Relaxed surfaces of SrIn2Bi2 (P63/mmc)

Miller indices refer to the conventional cell with roughly a = 4.8 Å, c = 19.0 Å. A slab's termination, or an adsorbate's site, needn't be the most stable one. Unless it was free, the lattice is the bulk crystal's, which may come from another functional.

A (0001) slab with Bi2In4 beyond the crystal's formula (4 Bi, 6 In and 1 Sr atoms), relaxed in r2SCAN+rVV10:
11
Lattice="4.643 0 0 -2.3215 4.0209 0 0 0 34.4351" pbc="T T F"
In 0 0 7.924
Bi 2.321 1.34 9.719
In 0 2.681 11.052
In 0 2.681 13.863
Bi 2.321 1.34 15.111
Sr 0 0 17.218
Bi 0 2.681 19.324
In 2.321 1.34 20.572
In 2.321 1.34 23.383
Bi 0 2.681 24.717
In 0 0 26.512

A (0001) slab with Bi4In6 beyond the crystal's formula (8 Bi, 10 In and 2 Sr atoms), relaxed in r2SCAN+rVV10:
20
Lattice="4.643 0 0 0 8.0419 0 0 0 34.4351" pbc="T T F"
In 0 7.874 8.234
Bi 0 2.642 9.638
Bi 2.321 6.713 10.002
In 2.321 1.461 10.988
In 0 5.198 11.04
In 2.321 1.356 13.806
In 0 5.35 13.88
Bi 0 2.66 15.122
Bi 2.321 6.723 15.096
Sr 2.321 4.026 17.197
Sr 0 8.037 17.239
Bi 2.321 1.36 19.313
Bi 0 5.34 19.339
In 0 2.665 20.63
In 2.321 6.713 20.555
In 0 2.56 23.447
In 2.321 6.864 23.395
Bi 0 5.35 24.433
Bi 2.321 1.379 24.797
In 2.321 4.188 26.202

A (0001) slab with Bi4 beyond the crystal's formula (12 Bi, 8 In and 4 Sr atoms), relaxed in r2SCAN+rVV10:
24
Lattice="4.643 0 0 0 8.0419 0 0 0 37.2312" pbc="T T F"
Bi 0 1.648 7.699
Bi 2.321 7.687 7.659
In 0 2.497 10.511
In 2.321 6.863 10.454
Bi 0 5.336 11.511
Bi 2.321 1.363 11.964
Sr 2.321 4.119 13.809
Sr 0 7.975 13.894
Bi 0 2.712 15.921
Bi 2.321 6.692 16.016
In 2.321 1.378 17.171
In 0 5.342 17.265
In 2.321 1.321 19.966
In 0 5.399 20.06
Bi 0 2.671 21.215
Bi 2.321 6.733 21.31
Sr 2.321 3.954 23.337
Sr 0 0.098 23.422
Bi 0 5.384 25.267
Bi 2.321 1.315 25.72
In 2.321 6.518 26.72
In 0 2.842 26.777
Bi 2.321 5.669 29.532
Bi 0 3.666 29.572

A (0001) slab with Bi2In2 beyond the crystal's formula (10 Bi, 10 In and 4 Sr atoms), relaxed in r2SCAN+rVV10:
24
Lattice="4.643 0 0 0 8.0419 0 0 0 37.2312" pbc="T T F"
Bi 2.321 6.112 7.643
In 0 4.506 8.375
In 0 2.553 10.376
In 2.321 6.508 10.517
Bi 2.321 1.228 11.621
Bi 0 5.243 11.897
Sr 0 7.983 13.836
Sr 2.321 3.863 13.872
Bi 2.321 6.593 15.932
Bi 0 2.578 16.001
In 2.321 1.209 17.22
In 0 5.282 17.216
In 2.321 1.209 20.011
In 0 5.282 20.015
Bi 0 2.578 21.23
Bi 2.321 6.593 21.299
Sr 2.321 3.863 23.359
Sr 0 7.983 23.395
Bi 0 5.243 25.334
Bi 2.321 1.228 25.61
In 2.321 6.508 26.714
In 0 2.553 26.855
In 0 4.506 28.856
Bi 2.321 6.112 29.588

A (0001) slab with Bi4Sr beyond the crystal's formula (10 Bi, 6 In and 4 Sr atoms), relaxed in r2SCAN+rVV10:
20
Lattice="4.643 0 0 0 8.0419 0 0 0 31.6391" pbc="T T F"
In 0 2.52 7.018
Bi 2.321 6.818 7.715
Bi 0 5.195 8.897
Bi 2.321 1.499 8.976
Sr 0 8.03 10.925
Sr 2.321 4.044 11.162
Bi 0 2.666 13.173
Bi 2.321 6.734 13.168
In 2.321 1.35 14.424
In 0 5.371 14.414
In 2.321 1.35 17.215
In 0 5.371 17.225
Bi 0 2.666 18.466
Bi 2.321 6.734 18.471
Sr 2.321 4.044 20.478
Sr 0 8.03 20.715
Bi 2.321 1.499 22.663
Bi 0 5.195 22.742
Bi 2.321 6.818 23.924
In 0 2.52 24.621

A (0001) slab (8 Bi, 8 In and 4 Sr atoms), relaxed in r2SCAN+rVV10:
20
Lattice="4.643 0 0 0 8.0419 0 0 0 31.6391" pbc="T T F"
In 0 2.391 6.892
In 2.321 6.771 8.5
Bi 0 5.085 8.731
Bi 2.321 1.533 8.858
Sr 0 0.125 10.971
Sr 2.321 4.017 11.146
Bi 2.321 6.777 13.127
Bi 0 2.698 13.213
In 0 5.422 14.365
In 2.321 1.37 14.476
In 0 5.391 17.163
In 2.321 1.401 17.274
Bi 2.321 6.719 18.426
Bi 0 2.756 18.512
Sr 0 8.038 20.493
Sr 2.321 4.146 20.668
Bi 0 5.554 22.781
Bi 2.321 1.064 22.908
In 0 2.75 23.14
In 2.321 6.412 24.747
